Relaxed structures from a DFT study of gaseous HfOCl; name: chlorooxohafnium

They can include metastable forms and fragments. An ion may have rearranged or come apart. Learned potentials proposed many of the starting structures.

The neutral form of HfOCl (1 Cl, 1 Hf and 1 O atoms, doublet), relaxed in ωB97X-D3(BJ):
3
pbc="F F F"
Hf -0.572 0.275 -0.437
O -0.749 -1.437 -0.212
Cl 1.321 1.162 0.649

The cation of HfOCl (1 Cl, 1 Hf and 1 O atoms, charge +1, singlet), relaxed in ωB97X-D3(BJ):
3
pbc="F F F"
Hf -0.558 0.397 -0.405
O -0.811 -1.282 -0.295
Cl 1.369 0.885 0.701

The anion of HfOCl (1 Cl, 1 Hf and 1 O atoms, charge -1, singlet), relaxed in ωB97X-D3(BJ):
3
pbc="F F F"
Hf -0.565 0.217 -0.454
O -0.788 -1.513 -0.166
Cl 1.353 1.296 0.619
